Relaxed structures: P63/mmc Mg(0001) on Pm-3m TiRe(110)

8 cells of Mg(0001) on 5 of TiRe(110), with [11-20] along [001]; the film is strained by +0.6% and −1.4% in the plane and +0.3% along its normal. The learned potential PET-MAD placed the film on the substrate, for up to three pairs of terminations. DFT then relaxed up to 6 Å on each side of the interface, with the rest of the substrate held and the rest of the film rigid, and the same atoms of each slab alone.

The interface (Mg40Re30Ti30), relaxed in r2SCAN+rVV10:
100
Lattice="3.0969 0 0 0 21.8983 0 0 0 38.4" pbc="T T F"
Ti 0.002 2.188 7.355
Re 1.549 4.374 7.434
Ti 0.002 6.567 7.355
Re 1.549 8.754 7.434
Ti 0.002 10.947 7.355
Re 1.549 13.134 7.434
Ti 0.002 15.327 7.355
Re 1.549 17.513 7.434
Ti 0.002 19.706 7.355
Re 1.549 21.893 7.434
Re 1.55 2.188 9.489
Re 1.55 6.568 9.489
Re 1.55 10.947 9.489
Re 1.55 15.327 9.489
Re 1.55 19.707 9.489
Ti 0.002 -0.002 9.551
Ti 0.002 4.378 9.551
Ti 0.002 8.757 9.551
Ti 0.002 13.137 9.551
Ti 0.002 17.517 9.551
Re 1.549 -0.001 11.709
Ti 3.096 2.19 11.7
Re 1.549 4.379 11.709
Ti 3.096 6.569 11.7
Re 1.549 8.759 11.709
Ti 3.096 10.949 11.7
Re 1.549 13.138 11.709
Ti 3.096 15.329 11.7
Re 1.549 17.518 11.709
Ti 3.096 19.708 11.7
Ti 0.037 0.003 13.896
Re 1.596 2.19 13.895
Ti 0.041 4.376 13.9
Re 1.569 6.563 13.899
Ti 3.088 8.753 13.893
Re 1.51 10.946 13.882
Ti 3.047 13.138 13.882
Re 1.505 15.327 13.885
Ti 3.078 17.52 13.892
Re 1.561 19.711 13.894
Re 1.657 0.007 16.106
Ti 0.131 2.191 16.106
Re 1.672 4.372 16.118
Ti 0.06 6.557 16.107
Re 1.516 8.765 16.09
Ti 2.993 10.966 16.076
Re 1.409 13.139 16.089
Ti 2.982 15.309 16.081
Re 1.499 17.511 16.088
Ti 0.041 19.718 16.097
Ti 0.209 0.015 18.215
Ti 0.241 4.351 18.233
Ti 3.017 8.811 18.155
Ti 2.836 13.132 18.206
Ti 3.003 17.479 18.151
Re 1.332 10.99 18.333
Re 1.318 15.286 18.345
Re 1.661 19.714 18.344
Re 1.788 2.179 18.364
Re 1.693 6.568 18.356
Mg 0.322 2.24 20.723
Mg 0.502 7.522 20.708
Mg 2.697 10.537 20.691
Mg 1.165 13.212 20.743
Mg 2.67 15.869 20.697
Mg 0.38 18.886 20.684
Mg 1.94 4.889 20.764
Mg 1.877 21.496 20.754
Mg 2.098 1.274 23.335
Mg 0.567 3.992 23.335
Mg 2.208 6.707 23.332
Mg 0.83 9.439 23.282
Mg 2.373 12.178 23.327
Mg 0.723 14.922 23.334
Mg 2.08 17.689 23.25
Mg 0.526 20.445 23.337
Mg 0.648 2.204 25.899
Mg 2.197 4.941 25.899
Mg 0.648 7.679 25.899
Mg 2.197 10.416 25.899
Mg 0.648 13.153 25.899
Mg 2.197 15.891 25.899
Mg 0.648 18.628 25.899
Mg 2.197 21.365 25.899
Mg 2.196 1.263 28.5
Mg 0.648 4 28.5
Mg 2.196 6.738 28.5
Mg 0.648 9.475 28.5
Mg 2.196 12.212 28.5
Mg 0.648 14.95 28.5
Mg 2.196 17.687 28.5
Mg 0.648 20.424 28.5
Mg 0.647 2.203 31.122
Mg 2.196 4.941 31.122
Mg 0.647 7.678 31.122
Mg 2.196 10.415 31.122
Mg 0.647 13.153 31.122
Mg 2.196 15.89 31.122
Mg 0.647 18.627 31.122
Mg 2.196 21.364 31.122

The strained slab of P63/mmc Mg(0001) alone (Mg40), relaxed in r2SCAN+rVV10:
40
Lattice="3.0969 0 0 0 21.8983 0 0 0 24" pbc="T T F"
Mg 0.639 2.202 6.784
Mg 2.188 4.938 6.783
Mg 0.64 7.676 6.779
Mg 2.19 10.413 6.78
Mg 0.642 13.149 6.785
Mg 2.191 15.89 6.779
Mg 0.641 18.629 6.783
Mg 2.185 21.362 6.784
Mg 2.192 1.26 9.403
Mg 0.646 3.997 9.405
Mg 2.193 6.736 9.401
Mg 0.648 9.472 9.403
Mg 2.192 12.208 9.402
Mg 0.643 14.946 9.403
Mg 2.19 17.683 9.404
Mg 0.641 20.419 9.405
Mg 0.641 2.203 11.997
Mg 2.19 4.94 11.997
Mg 0.641 7.677 11.997
Mg 2.19 10.414 11.997
Mg 0.641 13.152 11.997
Mg 2.19 15.889 11.997
Mg 0.641 18.626 11.997
Mg 2.19 21.364 11.997
Mg 2.19 1.262 14.598
Mg 0.641 3.999 14.598
Mg 2.19 6.736 14.598
Mg 0.641 9.473 14.598
Mg 2.19 12.211 14.598
Mg 0.641 14.948 14.598
Mg 2.19 17.685 14.598
Mg 0.641 20.423 14.598
Mg 0.64 2.202 17.221
Mg 2.189 4.939 17.221
Mg 0.64 7.676 17.221
Mg 2.189 10.414 17.221
Mg 0.64 13.151 17.221
Mg 2.189 15.888 17.221
Mg 0.64 18.626 17.221
Mg 2.189 21.363 17.221
